Relaxed structures from a DFT study of Nb on W's site at the 1/2⟨111⟩ screw dislocation in W (Im-3m)

They can include metastable forms and reference structures, such as a clean host or a free molecule. Learned potentials proposed many of the starting structures, and made any amorphous part.

The defect in the dipole's cell (NbW692), relaxed in PBEsol with the first 510 atoms held:
693
Lattice="27.0911 -24.573 1.3645 27.0911 24.573 -1.3645 0 0 8.1959" pbc="T T T"
W 27.739 21.22 -1.048
W 14.846 12.286 -0.56
W 38.057 12.286 -0.622
W 18.725 10.058 -0.394
W 34.188 10.056 -0.444
W 18.725 14.513 -0.394
W 34.188 14.516 -0.444
W 18.73 5.598 -0.292
W 22.596 7.825 -0.271
W 30.321 7.82 -0.297
W 26.46 10.053 -0.285
W 22.595 12.285 -0.315
W 30.324 12.285 -0.341
W 26.46 14.517 -0.285
W 22.596 16.746 -0.27
W 30.321 16.75 -0.297
W 30.312 3.35 -0.165
W 26.457 5.587 -0.202
W 26.457 18.983 -0.201
W 30.312 21.222 -0.164
W 18.73 1.13 -0.056
W 9.648 3.382 -0.082
W 22.593 3.359 -0.137
W 44.512 5.593 -0.102
W 26.447 1.117 -0.048
W 26.448 23.455 -0.047
W 40.648 3.377 0.072
W 9.663 7.834 0.073
W 34.16 -3.37 0.227
W 14.889 -1.138 0.218
W 38.027 -1.144 0.23
W 40.638 7.83 0.151
W 47.11 -3.366 0.29
W 13.558 5.616 0.33
W 13.552 10.061 0.293
W 4.501 -1.111 0.377
W 43.255 -1.134 0.372
W 50.966 -1.122 0.412
W 36.764 5.599 0.416
W 36.767 10.057 0.356
W 36.767 14.515 0.355
W 14.84 -5.6 0.491
W 8.349 1.134 0.536
W 47.103 1.11 0.531
W 17.436 7.83 0.506
W 32.897 7.823 0.546
W 17.432 12.285 0.46
W 32.9 12.285 0.502
W 32.897 16.749 0.546
W 38.052 -10.062 0.614
W 38.046 -5.617 0.577
W 4.494 3.365 0.618
W 21.306 10.056 0.584
W 29.036 10.053 0.603
W 25.172 12.285 0.616
W 21.306 14.514 0.584
W 29.035 14.518 0.603
W 13.577 1.143 0.677
W 36.715 1.137 0.689
W 17.444 3.369 0.681
W 32.885 3.353 0.693
W 21.307 5.595 0.679
W 29.031 5.586 0.688
W 25.172 7.822 0.658
W 25.172 16.748 0.659
W 21.307 18.976 0.68
W 29.031 18.985 0.689
W 10.966 -7.831 0.756
W 41.941 -7.835 0.835
W 10.956 -3.378 0.835
W 25.167 3.355 0.781
W 43.236 3.365 0.773
W 25.166 21.217 0.783
W 21.302 1.125 0.865
W 29.02 1.113 0.852
W 8.365 5.604 0.854
W 43.219 7.826 0.924
W 7.092 -5.594 1.009
W 41.956 -3.383 0.989
W 17.446 -1.116 1.026
W 32.874 -1.131 0.963
W 45.821 -5.601 1.074
W 39.346 1.143 1.141
W 12.257 3.415 1.137
W 39.347 5.603 1.138
W 12.257 7.837 1.137
W 39.348 10.059 1.138
W 32.874 -18.973 1.198
W 49.684 -3.36 1.23
W 7.067 -1.116 1.246
W 36.739 -3.383 1.285
W 45.821 -1.131 1.311
W 16.141 10.059 1.327
W 35.477 12.286 1.317
W 16.141 14.512 1.328
W 36.754 -7.834 1.438
W 13.556 -3.378 1.437
W 3.211 1.126 1.408
W 49.675 1.114 1.422
W 16.149 5.603 1.419
W 35.477 7.826 1.351
W 35.476 16.746 1.351
W 13.547 -12.287 1.528
W 36.758 -12.287 1.467
W 13.547 -7.831 1.515
W 35.459 3.365 1.501
W 20.017 7.828 1.501
W 23.884 10.054 1.53
W 31.611 10.053 1.461
W 20.015 12.285 1.454
W 27.748 12.285 1.518
W 23.884 14.516 1.531
W 31.611 14.518 1.461
W 20.017 16.743 1.502
W 10.935 1.141 1.594
W 41.98 1.137 1.584
W 7.069 3.37 1.591
W 45.81 3.354 1.582
W 23.882 5.591 1.617
W 31.605 5.588 1.551
W 27.747 7.82 1.56
W 27.747 16.75 1.561
W 23.882 18.98 1.618
W 31.605 18.983 1.552
W 40.643 -10.062 1.658
W 40.648 -5.617 1.696
W 16.163 1.133 1.737
W 31.592 1.111 1.744
W 20.019 3.365 1.655
W 27.739 3.351 1.683
W 27.739 21.22 1.684
W 9.673 -5.6 1.781
W 23.876 1.121 1.778
W 27.728 -23.452 1.859
W 44.527 -7.831 1.871
W 35.441 -1.134 1.903
W 10.956 5.617 1.943
W 41.931 5.599 1.859
W 41.928 10.058 1.919
W 23.865 -21.221 1.955
W 44.535 -3.37 2.048
W 40.669 -1.142 2.046
W 5.793 -3.355 2.058
W 16.145 -3.365 2.138
W 9.624 -1.138 2.056
W 38.057 7.83 2.124
W 38.057 12.286 2.11
W 35.455 -5.603 2.22
W 1.929 -1.114 2.218
W 48.393 -1.127 2.232
W 38.048 3.378 2.202
W 14.85 7.834 2.201
W 14.846 12.286 2.172
W 35.463 -14.513 2.311
W 5.783 1.13 2.329
W 52.247 1.117 2.321
W 18.725 10.058 2.338
W 34.188 10.056 2.288
W 18.725 14.513 2.338
W 34.188 14.516 2.288
W 44.537 1.116 2.394
W 14.865 3.382 2.354
W 48.383 3.351 2.439
W 18.73 5.598 2.44
W 34.182 5.592 2.377
W 30.321 7.82 2.435
W 26.46 10.053 2.447
W 22.595 12.285 2.417
W 30.324 12.285 2.391
W 26.46 14.517 2.447
W 30.321 16.75 2.435
W 39.348 -12.287 2.501
W 12.256 -10.059 2.502
W 39.347 -7.838 2.502
W 12.257 -5.603 2.502
W 39.347 -3.416 2.502
W 12.258 -1.144 2.499
W 26.457 5.587 2.53
W 22.596 7.825 2.461
W 22.596 16.746 2.462
W 26.457 18.983 2.531
W 34.158 1.115 2.613
W 9.648 3.382 2.65
W 22.593 3.359 2.595
W 30.312 3.35 2.567
W 44.512 5.593 2.63
W 30.312 21.222 2.568
W 18.73 1.13 2.676
W 26.447 1.117 2.684
W 26.448 23.455 2.685
W 43.239 -5.604 2.786
W 40.648 3.377 2.804
W 9.663 7.834 2.805
W 26.437 -21.217 2.856
W 8.368 -3.366 2.867
W 40.638 7.83 2.883
W 34.16 -3.37 2.959
W 47.11 -3.366 3.022
W 14.889 -1.138 2.95
W 38.027 -1.144 2.962
W 13.552 10.061 3.025
W 34.168 -16.743 3.132
W 4.501 -1.111 3.109
W 43.255 -1.134 3.104
W 50.966 -1.122 3.144
W 13.558 5.616 3.062
W 36.764 5.599 3.148
W 36.767 10.057 3.088
W 36.767 14.515 3.087
W 14.84 -5.6 3.223
W 17.436 7.83 3.238
W 17.432 12.285 3.192
W 32.9 12.285 3.234
W 38.052 -14.512 3.345
W 38.052 -10.062 3.346
W 38.046 -5.617 3.309
W 8.349 1.134 3.268
W 47.103 1.11 3.263
W 32.897 7.823 3.278
W 21.306 10.056 3.316
W 29.036 10.053 3.335
W 25.172 12.285 3.348
W 21.306 14.514 3.316
W 29.035 14.518 3.335
W 32.897 16.749 3.278
W 13.577 1.143 3.409
W 36.715 1.138 3.421
W 4.494 3.365 3.35
W 17.444 3.369 3.413
W 32.885 3.353 3.425
W 21.307 5.595 3.411
W 29.031 5.586 3.42
W 25.172 7.822 3.39
W 25.172 16.748 3.391
W 21.307 18.976 3.412
W 29.031 18.985 3.421
W 10.966 -7.831 3.488
W 25.167 3.355 3.513
W 43.236 3.365 3.505
W 25.166 21.217 3.515
W 41.941 -7.835 3.567
W 10.956 -3.378 3.567
W 21.302 1.125 3.597
W 29.02 1.113 3.584
W 8.365 5.604 3.586
W 7.092 -5.594 3.741
W 41.956 -3.383 3.721
W 32.874 -1.131 3.695
W 43.219 7.826 3.656
W 29.011 -21.213 3.774
W 45.821 -5.601 3.806
W 17.446 -1.116 3.758
W 32.874 -18.973 3.93
W 39.346 1.143 3.873
W 12.257 3.415 3.869
W 39.347 5.603 3.87
W 12.257 7.837 3.869
W 39.348 10.059 3.87
W 36.739 -3.383 4.017
W 49.684 -3.36 3.962
W 7.067 -1.116 3.978
W 45.821 -1.131 4.042
W 35.477 12.286 4.049
W 3.211 1.126 4.14
W 35.477 7.826 4.083
W 16.141 10.059 4.059
W 16.141 14.512 4.06
W 35.476 16.746 4.083
W 36.758 -12.287 4.199
W 13.547 -7.831 4.247
W 36.754 -7.834 4.17
W 13.556 -3.378 4.169
W 49.675 1.114 4.154
W 35.459 3.365 4.233
W 16.149 5.603 4.151
W 20.017 7.828 4.233
W 31.611 10.053 4.193
W 20.015 12.285 4.186
W 31.611 14.518 4.193
W 20.017 16.743 4.234
W 13.547 -12.287 4.26
W 10.935 1.141 4.326
W 41.98 1.137 4.316
W 7.069 3.37 4.323
W 45.811 3.354 4.314
W 23.882 5.591 4.349
W 31.605 5.588 4.283
W 27.747 7.82 4.292
W 23.884 10.054 4.262
W 27.748 12.285 4.25
W 23.884 14.516 4.263
W 27.747 16.75 4.293
W 31.605 18.983 4.283
W 40.643 -10.062 4.39
W 40.648 -5.617 4.428
W 20.019 3.365 4.387
W 27.739 3.351 4.415
W 23.882 18.98 4.35
W 27.739 21.22 4.416
W 9.673 -5.6 4.513
W 16.163 1.133 4.469
W 23.876 1.121 4.51
W 31.592 1.111 4.475
W 27.728 -23.452 4.591
W 44.527 -7.831 4.603
W 35.441 -1.134 4.635
W 41.931 5.599 4.591
W 23.865 -21.221 4.687
W 10.956 5.617 4.675
W 41.928 10.058 4.651
W 5.793 -3.355 4.79
W 44.535 -3.37 4.78
W 9.624 -1.138 4.788
W 40.669 -1.142 4.778
W 38.057 12.286 4.842
W 16.145 -3.365 4.87
W 38.048 3.378 4.934
W 14.85 7.834 4.933
W 38.057 7.83 4.856
W 14.846 12.286 4.904
W 35.463 -14.513 5.043
W 35.455 -5.603 4.952
W 1.929 -1.114 4.95
W 48.393 -1.127 4.964
W 34.188 10.056 5.02
W 34.188 14.516 5.02
W 5.783 1.13 5.061
W 44.537 1.116 5.126
W 52.247 1.117 5.053
W 14.865 3.382 5.086
W 34.182 5.592 5.109
W 18.725 10.058 5.07
W 22.595 12.285 5.149
W 30.324 12.285 5.123
W 18.725 14.513 5.07
W 39.348 -12.287 5.233
W 12.256 -10.059 5.234
W 39.347 -7.838 5.234
W 12.257 -5.603 5.234
W 39.347 -3.416 5.234
W 12.258 -1.144 5.231
W 48.383 3.351 5.171
W 18.73 5.598 5.172
W 22.596 7.825 5.193
W 30.321 7.82 5.167
W 26.46 10.053 5.179
W 26.46 14.517 5.179
W 22.596 16.746 5.194
W 30.321 16.75 5.167
W 34.158 1.115 5.345
W 22.593 3.359 5.327
W 30.312 3.35 5.299
W 26.457 5.587 5.262
W 26.457 18.983 5.263
W 30.312 21.222 5.3
W 18.73 1.13 5.408
W 26.447 1.117 5.416
W 9.648 3.382 5.382
W 44.512 5.593 5.362
W 26.448 23.455 5.417
W 43.239 -5.604 5.518
W 40.648 3.377 5.536
W 9.663 7.834 5.537
W 26.437 -21.217 5.588
W 8.368 -3.366 5.599
W 40.638 7.83 5.615
W 34.16 -3.37 5.691
W 14.889 -1.138 5.682
W 38.027 -1.144 5.694
W 47.11 -3.366 5.754
W 4.501 -1.111 5.841
W 43.255 -1.134 5.836
W 13.558 5.616 5.794
W 13.552 10.061 5.757
W 36.767 10.057 5.819
W 36.767 14.515 5.819
W 34.168 -16.743 5.864
W 50.966 -1.122 5.876
W 36.764 5.599 5.88
W 17.432 12.285 5.924
W 14.84 -5.6 5.955
W 38.046 -5.617 6.041
W 8.349 1.134 6
W 47.103 1.11 5.995
W 17.436 7.83 5.97
W 32.897 7.823 6.01
W 21.306 10.056 6.048
W 32.9 12.285 5.966
W 21.306 14.514 6.048
W 32.897 16.749 6.01
W 38.052 -14.512 6.077
W 38.052 -10.062 6.078
W 13.577 1.143 6.141
W 4.494 3.365 6.082
W 17.444 3.369 6.145
W 21.307 5.595 6.143
W 25.172 7.822 6.122
W 29.036 10.053 6.067
W 25.172 12.285 6.08
W 29.035 14.518 6.067
W 25.172 16.748 6.123
W 21.307 18.976 6.144
W 10.966 -7.831 6.22
W 36.715 1.138 6.153
W 25.167 3.355 6.245
W 32.885 3.353 6.157
W 43.236 3.365 6.237
W 29.031 5.586 6.152
W 29.031 18.985 6.153
W 25.166 21.217 6.247
W 41.941 -7.835 6.299
W 10.956 -3.378 6.299
W 21.302 1.125 6.329
W 29.02 1.113 6.316
W 8.365 5.604 6.318
W 32.874 -1.131 6.427
W 43.219 7.826 6.388
W 29.011 -21.213 6.506
W 7.092 -5.594 6.473
W 45.821 -5.601 6.538
W 41.956 -3.383 6.453
W 17.446 -1.116 6.49
W 39.346 1.143 6.604
W 12.257 3.415 6.601
W 39.347 5.603 6.602
W 12.257 7.837 6.601
W 39.348 10.059 6.602
W 32.874 -18.973 6.662
W 36.739 -3.383 6.749
W 49.684 -3.36 6.693
W 7.067 -1.116 6.71
W 45.821 -1.131 6.774
W 35.477 7.826 6.815
W 16.141 10.059 6.791
W 35.477 12.286 6.781
W 16.141 14.512 6.792
W 35.476 16.746 6.815
W 36.758 -12.287 6.931
W 36.754 -7.834 6.902
W 13.556 -3.378 6.901
W 3.211 1.126 6.872
W 49.675 1.114 6.886
W 16.149 5.603 6.883
W 31.611 10.053 6.925
W 20.015 12.285 6.918
W 31.611 14.518 6.926
W 13.547 -12.287 6.992
W 13.547 -7.831 6.979
W 41.98 1.137 7.048
W 35.459 3.365 6.965
W 45.81 3.354 7.046
W 31.605 5.588 7.015
W 20.017 7.828 6.965
W 27.747 7.82 7.024
W 23.884 10.054 6.994
W 27.748 12.285 6.982
W 23.884 14.516 6.995
W 20.017 16.743 6.966
W 27.747 16.75 7.025
W 31.605 18.983 7.016
W 40.643 -10.062 7.122
W 10.935 1.141 7.058
W 7.069 3.37 7.055
W 20.019 3.365 7.119
W 27.739 3.351 7.147
W 23.882 5.591 7.081
W 23.882 18.98 7.082
W 9.673 -5.6 7.245
W 40.648 -5.617 7.16
W 16.163 1.133 7.201
W 23.876 1.121 7.242
W 31.592 1.111 7.208
W 27.728 -23.452 7.323
W 44.527 -7.831 7.335
W 41.931 5.599 7.323
W 23.865 -21.221 7.419
W 35.441 -1.134 7.367
W 10.956 5.617 7.407
W 41.928 10.058 7.383
W 5.793 -3.355 7.522
W 44.535 -3.37 7.512
W 9.624 -1.138 7.52
W 40.669 -1.142 7.51
W 16.145 -3.365 7.602
W 38.057 7.83 7.588
W 35.455 -5.603 7.684
W 1.929 -1.114 7.682
W 48.393 -1.127 7.696
W 38.048 3.378 7.666
W 14.85 7.834 7.665
W 35.463 -14.513 7.775
W 5.783 1.13 7.793
W 52.247 1.117 7.785
W 14.865 3.382 7.819
W 34.182 5.592 7.841
W 44.537 1.116 7.858
W 48.383 3.351 7.903
W 39.348 -12.287 7.966
W 12.256 -10.059 7.966
W 39.347 -7.838 7.966
W 12.257 -5.603 7.966
W 39.347 -3.416 7.966
W 12.258 -1.144 7.963
W 34.158 1.115 8.077
W 43.239 -5.604 8.25
W 26.437 -21.217 8.32
W 8.368 -3.366 8.331
W 34.168 -16.743 8.596
W 38.052 -14.512 8.809
W 29.011 -21.213 9.238
W 18.719 -3.354 0.214
W 47.09 5.588 0.723
W 29.011 -3.359 1.044
W 25.157 -1.117 0.955
W 25.147 -18.985 1.108
W 25.147 -5.585 1.108
W 21.292 -3.351 1.072
W 21.283 -16.752 1.204
W 29.009 -16.747 1.177
W 25.144 -14.522 1.191
W 21.277 -12.288 1.248
W 29.013 -12.288 1.222
Nb 25.144 -10.055 1.191
W 21.28 -7.82 1.204
W 29.012 -7.824 1.178
W 32.874 -5.599 1.199
W 32.879 -14.514 1.301
W 32.88 -10.059 1.301
W 17.421 -5.592 1.262
W 17.415 -14.517 1.351
W 17.416 -10.057 1.35
W 20.012 -1.111 1.895
W 27.729 -1.121 1.861
W 27.722 -18.981 2.021
W 27.724 -5.589 2.024
W 23.865 -3.351 1.955
W 31.586 -3.365 1.984
W 23.857 -16.752 2.078
W 31.587 -16.745 2.137
W 27.722 -14.52 2.11
W 23.849 -12.297 2.125
W 27.732 -10.055 2.113
W 23.851 -7.811 2.082
W 31.588 -7.828 2.138
W 19.998 -5.588 2.087
W 19.992 -14.519 2.177
W 31.591 -12.286 2.185
W 19.99 -10.054 2.18
W 16.126 -12.286 2.322
W 35.465 -10.06 2.312
W 16.127 -7.827 2.288
W 22.584 -1.113 2.786
W 30.303 -1.126 2.774
W 22.574 -5.588 2.949
W 18.719 -3.354 2.946
W 26.438 -3.354 2.858
W 22.573 -18.987 2.95
W 30.297 -18.977 2.959
W 26.433 -16.751 2.98
W 22.569 -14.518 3.034
W 26.435 -12.292 3.027
W 22.562 -10.054 3.04
W 26.436 -7.817 2.984
W 30.298 -5.595 2.96
W 18.707 -16.75 3.093
W 30.299 -14.516 3.055
W 18.702 -12.287 3.138
W 30.298 -10.057 3.053
W 18.705 -7.823 3.093
W 34.169 -7.83 3.133
W 34.173 -12.286 3.179
W 14.837 -10.058 3.284
W 47.09 5.588 3.455
W 25.157 -1.117 3.687
W 25.147 -18.985 3.84
W 25.149 -5.585 3.842
W 29.012 -3.358 3.777
W 21.291 -3.35 3.803
W 21.282 -16.753 3.935
W 29.01 -16.748 3.91
W 25.145 -14.522 3.925
W 25.143 -10.055 3.938
W 21.279 -7.821 3.938
W 29.012 -7.823 3.911
W 32.874 -5.599 3.931
W 32.879 -14.514 4.033
W 21.276 -12.287 3.981
W 29.012 -12.289 3.956
W 32.881 -10.059 4.032
W 17.421 -5.592 3.994
W 17.415 -14.517 4.083
W 17.415 -10.056 4.083
W 20.012 -1.111 4.627
W 27.729 -1.121 4.593
W 23.865 -3.351 4.686
W 31.586 -3.365 4.716
W 27.722 -18.982 4.753
W 23.857 -16.753 4.809
W 27.722 -14.52 4.842
W 27.725 -10.055 4.841
W 23.855 -7.818 4.811
W 19.998 -5.588 4.818
W 27.724 -5.588 4.756
W 31.588 -16.745 4.869
W 19.992 -14.52 4.908
W 23.853 -12.291 4.853
W 31.591 -12.286 4.916
W 19.989 -10.054 4.912
W 31.589 -7.828 4.869
W 35.464 -10.06 5.044
W 16.127 -7.826 5.02
W 16.126 -12.287 5.054
W 22.584 -1.113 5.519
W 30.303 -1.125 5.506
W 26.438 -3.354 5.59
W 22.573 -18.987 5.682
W 30.297 -18.977 5.692
W 26.433 -16.751 5.713
W 26.435 -7.819 5.712
W 22.572 -5.584 5.68
W 30.298 -5.595 5.693
W 18.719 -3.353 5.678
W 18.706 -16.75 5.825
W 22.567 -14.523 5.765
W 30.299 -14.516 5.787
W 26.434 -12.29 5.754
W 22.564 -10.054 5.768
W 30.302 -10.057 5.785
W 18.705 -7.823 5.826
W 18.703 -12.287 5.87
W 34.173 -12.287 5.911
W 34.169 -7.83 5.866
W 14.837 -10.058 6.016
W 47.09 5.589 6.187
W 25.157 -1.117 6.419
W 29.012 -3.358 6.509
W 21.291 -3.35 6.535
W 25.147 -18.985 6.572
W 29.01 -16.749 6.642
W 25.144 -10.054 6.641
W 29.013 -7.825 6.64
W 25.146 -5.584 6.571
W 21.282 -16.753 6.667
W 25.143 -14.522 6.654
W 21.277 -12.29 6.71
W 29.014 -12.287 6.685
W 21.281 -7.819 6.667
W 17.421 -5.592 6.726
W 32.874 -5.599 6.663
W 17.415 -14.517 6.815
W 32.879 -14.514 6.765
W 17.414 -10.056 6.815
W 32.881 -10.059 6.765
W 27.729 -1.121 7.325
W 23.865 -3.35 7.419
W 31.586 -3.365 7.448
W 20.012 -1.111 7.359
W 27.722 -18.981 7.485
W 23.857 -16.753 7.541
W 23.855 -7.816 7.538
W 27.722 -5.592 7.487
W 31.587 -16.744 7.601
W 19.992 -14.52 7.641
W 27.72 -14.517 7.574
W 23.852 -12.292 7.58
W 31.591 -12.286 7.649
W 19.994 -10.054 7.643
W 27.726 -10.055 7.568
W 31.589 -7.828 7.602
W 19.998 -5.587 7.551
W 16.126 -12.287 7.786
W 35.464 -10.06 7.776
W 16.127 -7.827 7.752
W 30.303 -1.125 8.238
W 26.438 -3.355 8.322
W 22.584 -1.113 8.251
W 22.573 -18.987 8.414
W 30.297 -18.977 8.424
W 26.433 -16.75 8.444
W 26.439 -7.813 8.44
W 22.572 -5.584 8.412
W 30.298 -5.595 8.424
W 22.567 -14.522 8.497
W 30.299 -14.516 8.519
W 26.438 -12.297 8.483
W 22.556 -10.054 8.496
W 30.302 -10.057 8.517
W 18.707 -16.75 8.557
W 18.703 -12.287 8.601
W 34.173 -12.286 8.643
W 18.706 -7.823 8.557
W 34.169 -7.831 8.598
W 14.836 -10.058 8.748
